Relaxed point defects in MoO3 (Pnma)

Each is one defect in a periodic cell, named by the atoms that it adds and removes. Nearby atoms may have rearranged, and its site needn't be the most stable one. Unless it was free, the lattice is the bulk crystal's, which may come from another functional.

One interstitial B atom (BMo32O96, charge +1), loosely relaxed in HSE06:
129
Lattice="0 7.3546 -7.8132 0 -7.3546 -7.8132 -13.7656 0 0" pbc="T T T"
O -5.966 -0.894 -13.867
O -3.8 0.842 -13.761
O -1.213 -0.919 -13.737
O -7.885 0.92 -13.671
Mo -5.429 0.843 -13.624
O -12.545 0.92 -13.593
O -9.99 -0.96 -13.502
Mo -8.354 -0.922 -13.401
Mo -1.402 -0.923 -12.035
Mo -1.401 2.757 -12.038
O -5.614 -2.671 -11.852
O -3.042 2.759 -11.869
O -3.037 -0.938 -11.845
O -5.66 0.905 -11.849
O -0.888 -2.759 -11.728
O -12.843 -0.924 -11.705
O -8.071 -0.93 -11.707
O -0.894 0.915 -11.721
O -12.876 2.757 -11.698
O -8.25 2.76 -11.661
O -10.713 -2.829 -11.561
O -10.714 0.955 -11.578
Mo -12.352 -2.765 -11.387
Mo -12.35 0.921 -11.391
Mo -5.461 -2.754 -10.091
O -6.019 -4.596 -10.035
O -3.84 -2.752 -9.878
O -3.806 0.919 -9.892
O -5.954 2.76 -9.876
O -3.805 4.599 -9.894
O -1.22 -4.593 -9.833
O -7.822 -2.769 -9.823
O -5.986 -0.967 -9.755
O -1.205 -0.926 -9.832
O -7.802 0.927 -9.785
Mo -5.433 0.928 -9.809
O -1.209 2.761 -9.837
O -7.801 4.592 -9.784
Mo -5.433 4.592 -9.808
O -12.552 -2.756 -9.687
O -9.947 -0.908 -9.703
O -12.546 0.914 -9.69
O -12.545 4.601 -9.69
Mo -8.299 -4.596 -9.635
O -9.965 2.76 -9.566
O -9.921 -4.596 -9.469
Mo -8.319 -0.907 -9.496
Mo -8.33 2.759 -9.468
Mo -1.401 -4.597 -8.129
Mo -1.404 -0.923 -8.131
Mo -1.402 2.758 -8.135
Mo -1.404 6.437 -8.131
O -3.041 -0.922 -7.952
O -3.04 2.755 -7.957
O -3.042 6.441 -7.952
O -3.029 -4.599 -7.922
O -5.623 0.965 -7.934
O -5.621 4.555 -7.933
O -0.886 -6.436 -7.819
O -5.724 -5.901 -7.831
O -12.842 -4.597 -7.796
O -7.745 -4.595 -7.848
O -5.724 -3.291 -7.832
O -0.888 -2.758 -7.812
O -12.88 -0.917 -7.79
O -8.154 -0.927 -7.787
O -0.894 0.921 -7.823
O -12.856 2.758 -7.8
O -8.055 2.76 -7.766
O -0.896 4.593 -7.816
O -12.881 6.43 -7.79
O -8.154 6.444 -7.787
O -10.72 -6.494 -7.676
O -10.719 -2.705 -7.675
O -10.72 0.888 -7.678
O -10.719 4.625 -7.676
Mo -12.355 -6.443 -7.482
B -6.267 -4.596 -7.533
Mo -12.354 -2.753 -7.481
Mo -12.355 0.917 -7.484
Mo -12.354 4.597 -7.483
O -5.966 -0.944 -6.056
Mo -5.41 0.939 -6.093
Mo -5.409 4.578 -6.091
O -6.144 -4.596 -5.989
O -3.782 0.927 -6.02
O -3.781 4.589 -6.017
O -10.005 -4.598 -5.857
O -1.192 -4.602 -5.922
O -7.886 -2.757 -5.86
O -3.8 -2.683 -5.947
O -1.213 -0.913 -5.924
O -7.792 0.937 -5.884
O -5.931 2.759 -5.934
O -1.214 2.753 -5.925
O -7.792 4.581 -5.885
O -12.545 -2.759 -5.779
Mo -5.429 -2.68 -5.81
O -12.539 0.928 -5.78
O -9.944 2.759 -5.826
O -12.539 4.587 -5.779
O -9.99 -0.877 -5.689
Mo -8.391 -4.596 -5.55
Mo -8.355 -0.916 -5.588
Mo -8.324 2.759 -5.617
Mo -1.403 -0.916 -4.222
Mo -1.407 2.757 -4.222
O -5.661 -2.74 -4.036
O -3.037 -0.906 -4.031
O -5.612 0.835 -4.04
O -3.045 2.759 -4.039
O -0.892 -2.755 -3.914
O -12.843 -0.916 -3.891
O -8.071 -0.905 -3.894
O -0.891 0.919 -3.908
O -12.884 2.756 -3.882
O -8.2 2.758 -3.86
O -10.715 -2.797 -3.766
O -10.713 0.984 -3.747
Mo -12.351 -2.761 -3.579
Mo -12.351 0.924 -3.573
Mo -5.461 0.918 -2.278
O -3.84 0.916 -2.063
O -1.205 -0.924 -2.019
O -7.822 0.932 -2.011
O -9.946 -0.931 -1.89
O -5.986 -0.869 -1.941
O -12.552 0.916 -1.873
Mo -8.319 -0.929 -1.682

One interstitial B atom (BMo32O96, atomic moments summing to 0.9 μB), loosely relaxed in HSE06:
129
Lattice="0 7.3546 -7.8132 0 -7.3546 -7.8132 -13.7656 0 0" pbc="T T T"
O -5.948 -0.884 -13.859
O -3.798 0.858 -13.768
O -1.216 -0.919 -13.738
O -7.852 0.915 -13.68
O -12.548 0.919 -13.599
Mo -5.432 0.857 -13.62
O -9.984 -0.963 -13.509
Mo -8.344 -0.926 -13.393
Mo -1.408 -0.921 -12.034
Mo -1.405 2.757 -12.038
O -3.043 2.759 -11.867
O -5.613 -2.658 -11.826
O -3.04 -0.932 -11.843
O -5.642 0.916 -11.847
O -0.894 -2.758 -11.729
O -12.85 -0.922 -11.71
O -8.08 -0.89 -11.687
O -0.898 0.917 -11.722
O -12.876 2.757 -11.705
O -8.227 2.757 -11.71
O -10.719 -2.812 -11.567
O -10.715 0.953 -11.585
Mo -12.354 -2.763 -11.393
Mo -12.348 0.921 -11.4
O -6.009 -4.596 -10.057
Mo -5.464 -2.755 -10.051
O -3.836 -2.75 -9.856
O -3.803 0.929 -9.875
O -5.958 2.759 -9.863
O -3.803 4.589 -9.877
Mo -8.323 -4.596 -9.782
O -1.217 -4.593 -9.835
O -7.792 -2.722 -9.788
O -1.21 -0.925 -9.832
O -7.782 0.937 -9.777
Mo -5.434 0.929 -9.771
O -1.214 2.761 -9.836
O -7.78 4.58 -9.776
Mo -5.434 4.589 -9.768
O -12.556 -2.754 -9.691
O -9.95 -0.917 -9.691
O -5.96 -0.949 -9.738
O -12.549 0.916 -9.697
O -12.548 4.6 -9.698
O -9.955 2.76 -9.619
O -9.936 -4.595 -9.526
Mo -8.317 -0.918 -9.489
Mo -8.32 2.759 -9.502
Mo -1.403 -4.596 -8.129
Mo -1.409 -0.922 -8.129
Mo -1.405 2.758 -8.132
Mo -1.409 6.437 -8.129
O -5.716 -5.9 -7.854
O -7.747 -4.596 -7.857
O -3.028 -4.599 -7.926
O -5.716 -3.293 -7.856
O -3.043 -0.914 -7.946
O -5.618 0.971 -7.914
O -3.041 2.755 -7.948
O -5.616 4.549 -7.913
O -3.044 6.434 -7.947
O -0.891 -6.437 -7.821
O -12.843 -4.597 -7.802
O -0.893 -2.757 -7.813
O -12.88 -0.916 -7.796
O -8.152 -0.9 -7.774
O -0.897 0.922 -7.823
O -12.864 2.758 -7.805
O -8.088 2.759 -7.769
O -0.899 4.594 -7.816
O -12.881 6.43 -7.796
O -8.151 6.416 -7.775
O -10.721 -6.496 -7.682
O -10.72 -2.704 -7.679
O -10.724 0.901 -7.688
O -10.723 4.615 -7.686
B -6.31 -4.596 -7.577
Mo -12.351 -6.442 -7.489
Mo -12.35 -2.753 -7.489
Mo -12.356 0.917 -7.491
Mo -12.356 4.598 -7.49
O -5.949 -0.955 -6.05
O -6.129 -4.596 -6.004
O -3.798 -2.7 -5.955
Mo -5.424 0.939 -6.045
O -3.791 0.932 -5.988
Mo -5.423 4.577 -6.042
O -3.79 4.585 -5.986
O -9.995 -4.6 -5.899
O -1.195 -4.602 -5.924
O -7.855 -2.754 -5.868
O -1.216 -0.913 -5.924
O -5.931 2.758 -5.913
O -1.218 2.753 -5.923
O -12.548 -2.758 -5.785
Mo -5.432 -2.694 -5.806
O -12.543 0.928 -5.786
O -7.77 0.897 -5.838
O -9.996 2.758 -5.819
O -12.543 4.588 -5.785
O -7.77 4.62 -5.839
O -9.984 -0.874 -5.694
Mo -8.369 2.759 -5.712
Mo -8.374 -4.597 -5.615
Mo -8.344 -0.912 -5.58
Mo -1.408 -0.918 -4.221
Mo -1.411 2.757 -4.219
O -5.643 -2.751 -4.033
O -3.041 -0.912 -4.029
O -5.613 0.822 -4.015
O -3.047 2.76 -4.032
O -0.896 -2.756 -3.915
O -12.851 -0.917 -3.897
O -8.079 -0.947 -3.875
O -0.897 0.918 -3.908
O -12.883 2.757 -3.887
O -10.716 -2.795 -3.775
O -10.719 0.968 -3.754
O -8.228 2.76 -3.833
Mo -12.349 -2.761 -3.587
Mo -12.354 0.922 -3.579
Mo -5.464 0.919 -2.24
O -1.21 -0.924 -2.019
O -7.792 0.885 -1.977
O -3.837 0.917 -2.045
O -9.949 -0.922 -1.879
O -5.959 -0.887 -1.925
O -12.556 0.914 -1.878
Mo -8.316 -0.919 -1.677

One interstitial B atom (BMo32O96, charge -1), loosely relaxed in HSE06:
129
Lattice="0 7.3546 -7.8132 0 -7.3546 -7.8132 -13.7656 0 0" pbc="T T T"
Mo -5.475 0.92 -13.972
O -3.842 0.925 -13.774
O -1.211 -0.907 -13.736
O -12.498 0.898 -13.706
O -9.934 -0.876 -13.602
O -5.964 -0.916 -13.633
O -7.761 0.935 -13.606
Mo -8.304 -0.916 -13.382
Mo -1.399 -0.924 -12.03
Mo -1.408 2.759 -12.029
O -3.036 -0.916 -11.835
O -5.653 0.952 -11.757
O -3.041 2.76 -11.813
O -5.649 -2.797 -11.747
O -0.925 -2.758 -11.724
O -0.905 0.925 -11.726
O -12.89 2.759 -11.696
O -10.675 -2.782 -11.578
O -12.912 -0.896 -11.635
O -8.14 -0.936 -11.637
O -10.736 0.867 -11.587
O -8.024 2.758 -11.63
Mo -12.314 -2.765 -11.492
Mo -12.369 0.913 -11.401
Mo -5.452 0.934 -10.056
Mo -5.453 4.58 -10.057
Mo -5.433 -2.737 -10.046
Mo -8.166 -4.598 -9.95
O -3.797 -2.797 -9.873
O -3.816 0.936 -9.877
O -3.817 4.579 -9.88
O -1.273 -4.59 -9.818
O -5.922 -0.923 -9.775
O -1.225 -0.909 -9.814
O -1.2 2.766 -9.804
O -6.031 -4.598 -9.72
O -7.719 -2.785 -9.732
O -12.527 -2.74 -9.679
O -7.78 0.878 -9.707
O -12.53 0.955 -9.663
O -9.987 2.757 -9.728
Mo -8.356 2.757 -9.691
O -5.963 2.757 -9.725
O -12.532 4.567 -9.664
O -7.779 4.635 -9.704
O -9.905 -4.6 -9.632
O -9.941 -0.951 -9.563
Mo -8.3 -0.909 -9.467
B -9.985 -4.599 -8.13
Mo -1.42 -4.594 -8.119
Mo -1.407 -0.896 -8.115
Mo -1.4 2.76 -8.105
Mo -1.407 6.414 -8.114
O -5.646 -6.454 -7.868
O -3.055 -4.595 -7.886
O -5.644 -2.741 -7.869
O -3.042 -0.937 -7.928
O -5.661 0.9 -7.856
O -3.037 2.758 -7.927
O -5.658 4.616 -7.857
O -3.042 6.456 -7.927
O -0.846 -6.443 -7.824
O -10.749 -5.812 -7.767
O -13.051 -4.596 -7.763
O -10.748 -3.384 -7.77
O -0.845 -2.746 -7.817
O -12.828 -0.929 -7.782
O -0.904 0.918 -7.804
O -8.17 2.756 -7.793
O -0.905 4.602 -7.793
O -12.83 6.448 -7.78
O -8.624 -4.599 -7.708
O -8.055 -0.965 -7.737
O -10.685 0.95 -7.653
O -12.873 2.759 -7.682
O -10.685 4.571 -7.654
O -8.056 6.481 -7.736
Mo -12.428 -6.406 -7.63
Mo -12.425 -2.785 -7.634
Mo -12.32 0.924 -7.509
Mo -12.319 4.595 -7.51
Mo -5.476 -2.76 -6.159
Mo -5.473 0.912 -6.153
Mo -5.473 4.604 -6.153
O -3.842 -2.763 -5.958
O -3.837 0.916 -5.972
Mo -8.33 2.758 -5.993
O -3.837 4.6 -5.969
O -5.988 -4.598 -5.909
O -1.249 -4.601 -5.92
O -12.495 -2.734 -5.897
O -1.212 -0.918 -5.923
O -5.991 2.758 -5.879
O -1.212 2.754 -5.915
O -7.759 -2.774 -5.796
O -9.933 -0.966 -5.79
O -5.964 -0.924 -5.82
O -7.778 0.896 -5.838
O -9.95 2.76 -5.775
O -7.777 4.619 -5.839
O -12.521 0.894 -5.739
O -12.519 4.624 -5.738
Mo -8.349 -4.597 -5.585
Mo -8.303 -0.924 -5.57
O -9.982 -4.596 -5.489
Mo -1.4 -0.911 -4.218
Mo -1.414 2.759 -4.214
O -3.037 -0.925 -4.023
O -3.052 2.76 -4.045
O -5.656 -2.791 -3.944
O -0.904 -2.76 -3.922
O -0.928 0.922 -3.901
O -5.646 0.959 -3.934
O -10.737 -2.701 -3.774
O -12.913 -0.939 -3.821
O -8.139 -0.905 -3.825
O -10.676 0.943 -3.766
O -12.878 2.758 -3.799
O -8.15 2.758 -3.843
Mo -12.315 0.928 -3.675
Mo -12.37 -2.748 -3.588
Mo -5.432 0.896 -2.233
O -3.797 0.956 -2.057
O -5.923 -0.917 -1.962
O -1.227 -0.937 -2
O -12.525 0.902 -1.865
O -7.719 0.944 -1.92
O -9.939 -0.89 -1.752
Mo -8.298 -0.932 -1.653

One interstitial Na atom (Mo32NaO96, charge +1), loosely relaxed in r2SCAN+rVV10:
129
Lattice="0 7.3546 -7.8132 0 -7.3546 -7.8132 -13.7656 0 0" pbc="T T T"
Mo -5.371 0.907 -13.991
O -1.299 -0.914 -13.752
O -3.716 0.931 -13.815
O -5.903 -0.919 -13.678
O -7.711 0.931 -13.665
O -12.676 0.882 -13.568
O -9.926 -0.91 -13.503
Mo -8.269 -0.923 -13.365
Mo -1.519 -0.92 -12.027
Mo -1.512 2.757 -12.028
O -3.175 -0.916 -11.864
O -3.167 2.757 -11.864
O -5.583 -2.751 -11.809
O -5.601 0.937 -11.801
O -0.983 -2.757 -11.719
O -12.932 -0.918 -11.693
O -0.984 0.92 -11.71
O -12.923 2.758 -11.715
O -10.738 -2.739 -11.558
O -8.022 -0.908 -11.644
O -10.745 0.924 -11.579
O -7.972 2.762 -11.578
Mo -12.395 -2.756 -11.397
Mo -12.399 0.919 -11.387
Mo -5.35 -2.74 -10.087
Mo -5.37 0.928 -10.076
Mo -5.37 4.588 -10.076
O -3.694 -2.742 -9.917
O -3.714 0.927 -9.914
O -3.714 4.589 -9.913
O -9.81 -4.596 -9.802
O -5.881 -4.596 -9.785
O -1.275 -4.594 -9.827
O -7.685 -2.745 -9.799
O -5.895 -0.91 -9.774
O -1.316 -0.918 -9.836
O -1.298 2.76 -9.843
O -12.636 -2.766 -9.672
O -9.912 -0.92 -9.654
O -12.61 0.927 -9.661
O -7.74 0.924 -9.744
O -5.914 2.758 -9.744
O -12.612 4.588 -9.662
O -7.74 4.593 -9.738
Mo -8.14 -4.596 -9.563
O -9.926 2.758 -9.624
Mo -8.259 -0.913 -9.466
Mo -8.273 2.758 -9.431
Mo -1.542 -4.596 -8.112
Mo -1.548 -0.899 -8.116
Mo -1.556 2.757 -8.123
Mo -1.549 6.413 -8.116
O -3.197 -4.595 -7.98
O -3.212 2.757 -7.973
O -5.588 -6.437 -7.903
O -5.588 -2.756 -7.904
O -3.203 -0.921 -7.944
O -5.607 0.912 -7.895
O -5.606 4.604 -7.896
O -3.205 6.433 -7.944
O -0.983 -6.433 -7.815
O -12.787 -4.598 -7.751
O -8.073 -4.597 -7.806
O -0.98 -2.762 -7.81
O -13.006 -0.877 -7.813
O -1.021 0.93 -7.807
O -12.922 2.758 -7.801
O -1.023 4.584 -7.802
O -13.012 6.39 -7.812
O -10.841 -6.656 -7.661
Na -10.309 -4.602 -7.716
O -10.837 -2.547 -7.667
O -8.059 -0.95 -7.737
O -10.733 0.905 -7.655
O -8.069 2.756 -7.702
O -10.736 4.616 -7.655
O -8.058 6.471 -7.736
Mo -12.511 -6.514 -7.477
Mo -12.507 -2.68 -7.478
Mo -12.39 0.939 -7.491
Mo -12.392 4.577 -7.49
Mo -5.371 -2.746 -6.179
Mo -5.371 0.924 -6.173
Mo -5.371 4.592 -6.174
O -3.716 -2.768 -6.002
O -3.715 0.929 -6.011
O -3.715 4.586 -6.011
O -5.929 -4.596 -5.881
O -1.287 -4.601 -5.946
O -7.711 -2.768 -5.856
O -5.904 -0.92 -5.864
O -1.297 -0.92 -5.94
O -7.755 0.912 -5.871
O -5.908 2.758 -5.876
O -1.301 2.754 -5.941
O -7.754 4.604 -5.876
O -12.668 -2.72 -5.756
O -12.616 0.917 -5.768
O -12.615 4.598 -5.767
O -9.927 -0.931 -5.691
O -9.94 2.76 -5.662
O -9.832 -4.594 -5.636
Mo -8.27 -0.916 -5.551
Mo -8.278 2.759 -5.58
Mo -8.153 -4.595 -5.475
Mo -1.518 -0.919 -4.214
Mo -1.508 2.757 -4.216
O -3.174 -0.921 -4.052
O -5.601 -2.776 -3.987
O -5.584 0.913 -3.996
O -3.162 2.756 -4.033
O -0.984 -2.759 -3.902
O -12.932 -0.921 -3.88
O -0.981 0.917 -3.901
O -12.916 2.757 -3.901
O -7.943 2.76 -3.87
O -10.744 -2.761 -3.762
O -8.024 -0.935 -3.831
O -10.738 0.901 -3.745
Mo -12.399 -2.758 -3.573
Mo -12.394 0.917 -3.582
Mo -5.35 0.902 -2.274
O -3.695 0.905 -2.103
O -5.895 -0.927 -1.961
O -1.318 -0.928 -2.023
O -7.685 0.907 -1.989
O -12.634 0.927 -1.858
O -9.911 -0.915 -1.84
Mo -8.259 -0.923 -1.652

One interstitial Na atom (Mo32NaO96, charge -1), loosely relaxed in r2SCAN+rVV10:
129
Lattice="0 7.3546 -7.8132 0 -7.3546 -7.8132 -13.7656 0 0" pbc="T T T"
Mo -5.528 0.855 -13.801
O -3.855 0.921 -13.802
O -6.089 -0.985 -13.682
O -1.167 -0.908 -13.739
O -7.903 0.894 -13.652
O -10.064 -0.949 -13.552
O -12.445 0.906 -13.589
Mo -8.401 -0.946 -13.374
Mo -1.397 -0.925 -12.009
Mo -1.37 2.753 -12.01
O -3.03 2.751 -11.935
O -5.701 -2.8 -11.796
O -3.05 -0.943 -11.834
O -5.712 0.892 -11.796
O -0.858 -2.766 -11.721
O -12.796 -0.927 -11.718
O -0.853 0.906 -11.691
O -8.17 2.75 -11.654
O -12.773 2.753 -11.693
O -10.605 -2.761 -11.598
O -8.198 -0.954 -11.649
O -10.605 0.901 -11.57
Mo -12.256 -2.763 -11.413
Mo -12.259 0.909 -11.402
Mo -5.576 -2.734 -10.016
Mo -5.455 0.924 -9.969
Mo -5.459 4.569 -9.96
O -3.79 0.922 -9.911
O -3.795 4.578 -9.911
O -6.137 -4.613 -9.782
O -1.098 -4.598 -9.849
O -3.916 -2.869 -9.799
O -7.894 -2.764 -9.764
O -6.079 -0.917 -9.845
O -1.148 -0.942 -9.833
O -7.885 0.911 -9.783
O -6.046 2.747 -9.844
O -1.195 2.759 -9.835
O -7.892 4.58 -9.774
O -12.454 -2.757 -9.683
O -12.492 0.907 -9.676
O -10.056 2.742 -9.652
O -12.495 4.601 -9.678
O -10.067 -4.608 -9.648
O -10.065 -0.911 -9.641
Mo -8.404 -4.607 -9.468
Mo -8.402 -0.911 -9.472
Mo -8.394 2.745 -9.481
Mo -1.147 -4.597 -8.114
Mo -1.374 -0.928 -8.104
Mo -1.421 2.755 -8.107
Mo -1.376 6.435 -8.102
Na -4.766 -4.632 -8.009
O -3.026 -0.99 -7.95
O -5.679 0.904 -7.925
O -3.073 2.755 -7.94
O -5.676 4.593 -7.916
O -3.029 6.486 -7.946
O -5.803 -6.53 -7.812
O -0.742 -6.451 -7.808
O -12.71 -4.601 -7.799
O -2.772 -4.566 -7.786
O -5.775 -2.703 -7.828
O -0.725 -2.744 -7.804
O -12.749 -0.907 -7.801
O -8.187 -0.914 -7.751
O -0.881 0.911 -7.812
O -8.177 2.743 -7.758
O -12.823 2.755 -7.825
O -0.882 4.596 -7.804
O -12.76 6.415 -7.802
O -10.551 -6.473 -7.673
O -8.19 -4.613 -7.745
O -10.547 -2.74 -7.679
O -10.601 0.959 -7.668
O -10.604 4.552 -7.67
O -8.19 6.41 -7.747
Mo -12.205 -6.47 -7.497
Mo -12.201 -2.731 -7.497
Mo -12.254 0.934 -7.505
Mo -12.258 4.575 -7.505
Mo -5.477 0.918 -6.126
Mo -5.474 4.571 -6.108
O -3.852 -2.754 -5.965
Mo -5.523 -2.72 -5.981
O -3.815 0.901 -6
O -3.811 4.581 -5.988
O -6.049 -4.61 -5.926
O -1.008 -4.604 -5.894
O -6.095 -0.88 -5.89
O -1.172 -0.93 -5.927
O -7.885 0.919 -5.871
O -6.062 2.744 -5.943
O -1.182 2.749 -5.941
O -7.887 4.573 -5.876
O -12.436 -2.753 -5.774
O -7.901 -2.758 -5.849
O -12.498 0.933 -5.781
O -12.498 4.577 -5.781
O -10.046 -4.607 -5.734
O -10.064 -0.908 -5.749
O -10.059 2.749 -5.736
Mo -8.382 -4.608 -5.564
Mo -8.401 -0.916 -5.565
Mo -8.397 2.747 -5.567
Mo -1.393 -0.921 -4.196
Mo -1.39 2.751 -4.21
O -5.719 -2.75 -3.983
O -3.044 -0.893 -4.01
O -5.693 0.929 -3.995
O -3.04 2.739 -4.013
O -0.852 -2.753 -3.886
O -12.794 -0.921 -3.905
O -0.846 0.917 -3.902
O -12.791 2.754 -3.898
O -10.603 -2.755 -3.752
O -8.203 -0.917 -3.841
O -10.605 0.909 -3.786
O -8.185 2.747 -3.841
Mo -12.257 -2.759 -3.589
Mo -12.257 0.914 -3.599
Mo -5.594 0.87 -2.224
O -6.096 -0.943 -2.032
O -1.148 -0.911 -2.016
O -7.892 0.901 -1.959
O -3.938 1.009 -1.962
O -12.454 0.91 -1.868
O -10.067 -0.941 -1.825
Mo -8.404 -0.95 -1.655

One interstitial Na atom (Mo32NaO96, atomic moments summing to 0.9 μB), loosely relaxed in r2SCAN+rVV10:
129
Lattice="0 7.3546 -7.8132 0 -7.3546 -7.8132 -13.7656 0 0" pbc="T T T"
Mo -5.537 0.856 -13.849
O -3.867 0.913 -13.81
O -6.072 -0.987 -13.665
O -1.17 -0.912 -13.741
O -12.441 0.903 -13.583
O -7.892 0.896 -13.645
O -10.069 -0.953 -13.539
Mo -8.411 -0.947 -13.366
Mo -1.392 -0.927 -12.013
Mo -1.363 2.751 -12.014
O -3.027 2.748 -11.945
O -5.713 -2.797 -11.816
O -3.047 -0.95 -11.833
O -5.727 0.893 -11.795
O -0.855 -2.768 -11.72
O -12.797 -0.93 -11.713
O -0.852 0.902 -11.691
O -12.773 2.751 -11.689
O -10.605 -2.763 -11.589
O -8.195 -0.954 -11.641
O -10.604 0.899 -11.561
O -8.162 2.752 -11.646
Mo -12.259 -2.765 -11.405
Mo -12.26 0.908 -11.394
Mo -5.598 -2.736 -10.076
Mo -5.462 0.923 -10.021
Mo -5.463 4.573 -10.021
O -1.098 -4.6 -9.851
O -3.801 0.916 -9.926
O -3.802 4.585 -9.928
O -6.137 -4.608 -9.772
O -3.947 -2.88 -9.807
O -7.884 -2.761 -9.759
O -6.064 -0.922 -9.819
O -1.146 -0.944 -9.833
O -7.875 0.913 -9.779
O -6.024 2.748 -9.822
O -1.19 2.755 -9.838
O -7.877 4.583 -9.771
O -12.452 -2.759 -9.675
O -12.492 0.906 -9.671
O -12.495 4.599 -9.672
O -10.073 -4.608 -9.635
O -10.07 -0.908 -9.622
O -10.058 2.747 -9.637
Mo -8.415 -4.606 -9.459
Mo -8.411 -0.907 -9.461
Mo -8.4 2.747 -9.473
Mo -1.13 -4.599 -8.118
Mo -1.368 -0.931 -8.108
Mo -1.416 2.753 -8.113
Mo -1.372 6.434 -8.107
Na -4.732 -4.621 -8.047
O -3.023 -0.997 -7.953
O -3.072 2.754 -7.952
O -3.027 6.487 -7.954
O -5.695 0.902 -7.93
O -5.691 4.596 -7.926
O -5.812 -6.515 -7.814
O -0.736 -6.455 -7.807
O -12.706 -4.603 -7.793
O -2.754 -4.573 -7.773
O -5.792 -2.708 -7.821
O -0.72 -2.746 -7.803
O -12.749 -0.907 -7.797
O -0.881 0.91 -7.811
O -12.826 2.752 -7.821
O -0.88 4.595 -7.806
O -12.757 6.412 -7.798
O -10.546 -6.473 -7.664
O -8.188 -4.612 -7.736
O -10.543 -2.739 -7.669
O -8.181 -0.912 -7.74
O -10.6 0.958 -7.659
O -8.17 2.744 -7.75
O -10.604 4.549 -7.661
O -8.184 6.413 -7.738
Mo -12.202 -6.474 -7.489
Mo -12.199 -2.731 -7.489
Mo -12.256 0.933 -7.496
Mo -12.259 4.572 -7.496
Mo -5.484 0.92 -6.172
Mo -5.483 4.574 -6.168
O -3.865 -2.758 -5.98
Mo -5.533 -2.717 -6.036
O -3.826 0.904 -6.017
O -3.825 4.59 -6.009
O -6.028 -4.607 -5.914
O -0.996 -4.605 -5.891
O -6.074 -0.874 -5.863
O -1.17 -0.933 -5.928
O -7.875 0.921 -5.868
O -6.043 2.747 -5.918
O -1.186 2.749 -5.944
O -7.876 4.574 -5.874
O -12.435 -2.753 -5.769
O -7.891 -2.756 -5.842
O -12.497 0.932 -5.774
O -12.498 4.573 -5.774
O -10.052 -4.605 -5.714
O -10.067 -0.905 -5.73
O -10.063 2.749 -5.721
Mo -8.393 -4.606 -5.555
Mo -8.41 -0.913 -5.555
Mo -8.405 2.748 -5.559
Mo -1.391 -0.923 -4.2
Mo -1.387 2.75 -4.215
O -5.731 -2.75 -3.982
O -3.046 -0.893 -4.018
O -5.705 0.933 -4.009
O -3.04 2.743 -4.018
O -0.854 -2.753 -3.884
O -12.796 -0.922 -3.9
O -0.849 0.916 -3.902
O -12.795 2.751 -3.893
O -8.195 -0.914 -3.83
O -10.606 0.909 -3.776
O -8.182 2.75 -3.832
O -10.603 -2.753 -3.744
Mo -12.259 -2.76 -3.581
Mo -12.26 0.913 -3.59
Mo -5.607 0.876 -2.27
O -6.07 -0.937 -2.007
O -1.148 -0.911 -2.019
O -7.881 0.902 -1.955
O -3.959 1.026 -1.978
O -12.454 0.909 -1.86
O -10.07 -0.945 -1.81
Mo -8.412 -0.951 -1.646
